Relaxed structures: R-3m PtCoO2(0001) on Fm-3m CaO(100)

5 cells of PtCoO2(0001) on 3 of CaO(100), with [10-10] along [001]; the film is strained by +2.1% and −1.7% in the plane and +0.2% along its normal. The learned potential PET-MAD placed the film on the substrate, for up to three pairs of terminations. DFT then relaxed up to 6 Å on each side of the interface, with the rest of the substrate held and the rest of the film rigid, and the same atoms of each slab alone.

The interface (24 Ca, 10 Co, 44 O and 10 Pt atoms), relaxed in r2SCAN+rVV10:
88
Lattice="3.3892 3.3892 0 -6.7783 3.3892 0 0 0 43.2" pbc="T T F"
Ca -1.694 1.692 7.143
Ca -5.083 5.081 7.143
Ca -1.694 5.081 7.143
O -3.39 3.386 7.174
O -0.001 3.386 7.174
O -3.39 6.775 7.174
O -1.695 1.694 9.519
O 1.694 1.694 9.519
Ca -3.389 3.388 9.509
Ca 0.001 3.388 9.509
O -1.695 5.084 9.519
Ca -3.389 6.777 9.509
O 0 0 11.9
Ca -1.695 1.695 11.9
Ca 1.695 1.695 11.9
O -3.389 3.389 11.9
O 0 3.389 11.9
Ca -1.695 5.084 11.9
Ca 0 0 14.297
O -1.695 1.695 14.297
O 1.695 1.695 14.297
Ca -3.389 3.389 14.297
Ca 0 3.389 14.297
O -1.695 5.084 14.297
O 0 0 16.693
Ca -1.695 1.695 16.693
Ca 1.695 1.695 16.693
O -3.389 3.389 16.693
O 0 3.389 16.693
Ca -1.695 5.084 16.693
Ca 0 0 19.09
O -1.695 1.695 19.09
O 1.695 1.695 19.09
Ca -3.389 3.389 19.09
Ca 0 3.389 19.09
O -1.695 5.084 19.09
Ca -1.693 1.696 21.479
Ca 1.689 1.706 21.481
O -6.769 3.386 21.459
O -3.396 3.395 21.458
O 0.001 3.391 21.452
Ca -1.686 5.076 21.481
Ca -0.022 0.032 23.832
Ca -3.361 3.365 23.83
O -1.692 1.697 23.88
O 1.619 1.797 23.877
Ca 0.003 3.392 23.867
O -1.613 4.988 23.877
Pt -1.698 1.696 26.095
Pt 1.208 2.233 26.157
Pt -1.204 4.553 26.154
Pt -3.756 3.713 26.344
Pt -3.014 6.461 26.346
O -1.711 1.688 28.157
O 1.026 2.364 28.194
O -1.046 4.416 28.194
O -3.734 3.748 28.425
O -3.049 6.442 28.425
Co -3.269 2.155 29.23
Co -0.569 2.833 29.166
Co 2.143 3.523 29.233
Co -5.306 4.207 29.301
Co -2.585 4.872 29.303
O -0.133 1.299 30.202
O -4.814 2.627 30.24
O -2.103 3.266 30.202
O 0.557 3.961 30.175
O -4.165 5.367 30.241
Pt -0.099 1.271 32.219
Pt -4.843 2.627 32.219
Pt -2.132 3.305 32.219
Pt 0.579 3.983 32.219
Pt -4.166 5.338 32.219
O -0.097 1.273 34.189
O -4.842 2.628 34.189
O -2.13 3.306 34.189
O 0.581 3.984 34.189
O -4.164 5.34 34.189
Co -1.666 1.737 35.185
Co 1.045 2.414 35.185
Co -3.7 3.77 35.185
Co -0.988 4.448 35.185
Co -3.022 6.481 35.185
O -3.24 2.196 36.055
O -0.528 2.874 36.055
O 2.183 3.552 36.055
O -5.273 4.23 36.055
O -2.562 4.908 36.055

The strained slab of R-3m PtCoO2(0001) alone (10 Co, 20 O and 10 Pt atoms), relaxed in r2SCAN+rVV10:
40
Lattice="3.3892 3.3892 0 -6.7783 3.3892 0 0 0 23.04" pbc="T T F"
Pt -1.672 1.721 6.636
Pt 1.04 2.399 6.636
Pt -3.705 3.755 6.636
Pt -0.994 4.432 6.636
Pt -3.027 6.466 6.636
O -1.694 1.704 8.664
O 1.017 2.382 8.664
O -3.728 3.738 8.664
O -1.017 4.415 8.664
O -3.05 6.449 8.664
Co -3.264 2.169 9.626
Co -0.552 2.847 9.627
Co 2.159 3.524 9.627
Co -5.297 4.202 9.627
Co -2.586 4.88 9.627
O -0.088 1.277 10.597
O -4.833 2.633 10.597
O -2.122 3.311 10.597
O 0.59 3.989 10.597
O -4.155 5.344 10.597
Pt -0.089 1.276 12.603
Pt -4.834 2.632 12.603
Pt -2.123 3.31 12.603
Pt 0.589 3.988 12.603
Pt -4.156 5.343 12.603
O -0.087 1.278 14.573
O -4.832 2.634 14.573
O -2.121 3.311 14.573
O 0.59 3.989 14.573
O -4.154 5.345 14.573
Co -1.657 1.742 15.569
Co 1.055 2.42 15.569
Co -3.69 3.775 15.569
Co -0.979 4.453 15.569
Co -3.012 6.487 15.569
O -3.23 2.201 16.439
O -0.519 2.879 16.439
O 2.193 3.557 16.439
O -5.264 4.235 16.439
O -2.552 4.913 16.439

The interface (24 Ca, 10 Co, 44 O and 10 Pt atoms), relaxed in r2SCAN+rVV10:
88
Lattice="3.3892 3.3892 0 -6.7783 3.3892 0 0 0 43.2" pbc="T T F"
Ca -1.694 1.692 7.086
O -3.39 3.386 7.117
O -0.001 3.386 7.117
Ca -5.083 5.081 7.086
Ca -1.694 5.081 7.086
O -3.39 6.775 7.117
O -1.695 1.694 9.462
O 1.694 1.694 9.462
Ca -3.389 3.388 9.452
Ca 0.001 3.388 9.452
O -1.695 5.084 9.462
Ca -3.389 6.777 9.452
O 0 0 11.844
Ca -1.695 1.695 11.844
Ca 1.695 1.695 11.844
O -3.389 3.389 11.844
O 0 3.389 11.844
Ca -1.695 5.084 11.844
Ca 0 0 14.24
O -1.695 1.695 14.24
O 1.695 1.695 14.24
Ca -3.389 3.389 14.24
Ca 0 3.389 14.24
O -1.695 5.084 14.24
O 0 0 16.637
Ca -1.695 1.695 16.637
Ca 1.695 1.695 16.637
O -3.389 3.389 16.637
O 0 3.389 16.637
Ca -1.695 5.084 16.637
Ca 0 0 19.033
O -1.695 1.695 19.033
O 1.695 1.695 19.033
Ca -3.389 3.389 19.033
Ca 0 3.389 19.033
O -1.695 5.084 19.033
O 0.003 0.003 21.409
Ca -1.694 1.697 21.439
Ca 1.698 1.699 21.439
O -3.39 3.39 21.409
O 0.001 3.391 21.408
Ca -1.694 5.083 21.439
O -1.687 1.703 23.679
O 1.702 1.704 23.68
O -1.688 5.091 23.679
Ca 0.016 0.016 23.976
Ca -3.395 3.386 23.999
Ca 0.004 3.394 23.991
O -0.24 2.048 26.178
O 2.476 2.734 26.192
O -4.992 3.393 26.169
O -2.298 4.053 26.177
O 0.409 4.742 26.171
Co 0.221 0.477 27.128
Co -1.826 2.491 27.109
Co 0.895 3.181 27.123
Co -3.858 4.536 27.117
Co -1.155 5.204 27.107
O -1.352 0.936 28.102
O 1.362 1.619 28.105
O -3.399 2.958 28.092
O -0.684 3.637 28.094
O -2.714 5.68 28.099
Pt -1.362 0.93 30.081
Pt 1.352 1.609 30.082
Pt -3.401 2.958 30.076
Pt -0.689 3.636 30.077
Pt -2.719 5.673 30.079
O -1.369 0.925 32.086
O 1.342 1.603 32.086
O -3.403 2.959 32.086
O -0.691 3.636 32.086
O -2.725 5.67 32.086
Co -0.226 2.068 33.046
Co 2.485 2.745 33.046
Co -4.971 3.423 33.046
Co -2.26 4.101 33.046
Co 0.452 4.779 33.046
O 0.237 0.498 33.98
O -1.796 2.531 33.98
O 0.915 3.209 33.98
O -3.83 4.565 33.98
O -1.119 5.243 33.98
Pt 0.231 0.511 36.081
Pt -1.803 2.545 36.081
Pt 0.909 3.223 36.081
Pt -3.836 4.578 36.081
Pt -1.125 5.256 36.081

The strained slab of R-3m PtCoO2(0001) alone (10 Co, 20 O and 10 Pt atoms), relaxed in r2SCAN+rVV10:
40
Lattice="3.3892 3.3892 0 -6.7783 3.3892 0 0 0 23.04" pbc="T T F"
O -0.244 2.048 6.576
O 2.467 2.726 6.576
O -4.989 3.404 6.576
O -2.278 4.082 6.576
O 0.434 4.76 6.576
Co 0.217 0.475 7.458
Co -1.816 2.508 7.459
Co 0.895 3.186 7.459
Co -3.85 4.542 7.459
Co -1.138 5.22 7.459
O -1.35 0.942 8.46
O 1.361 1.619 8.46
O -3.384 2.975 8.46
O -0.673 3.653 8.46
O -2.706 5.686 8.46
Pt -1.357 0.938 10.438
Pt 1.355 1.616 10.438
Pt -3.39 2.971 10.438
Pt -0.679 3.649 10.438
Pt -2.712 5.683 10.438
O -1.36 0.936 12.443
O 1.352 1.614 12.443
O -3.393 2.969 12.443
O -0.682 3.647 12.443
O -2.715 5.681 12.443
Co -0.217 2.078 13.403
Co 2.495 2.756 13.403
Co -4.962 3.434 13.403
Co -2.25 4.112 13.403
Co 0.461 4.79 13.403
O 0.247 0.509 14.337
O -1.787 2.542 14.337
O 0.925 3.22 14.337
O -3.82 4.576 14.337
O -1.109 5.253 14.337
Pt 0.24 0.522 16.439
Pt -1.793 2.556 16.439
Pt 0.918 3.233 16.439
Pt -3.827 4.589 16.439
Pt -1.115 5.267 16.439
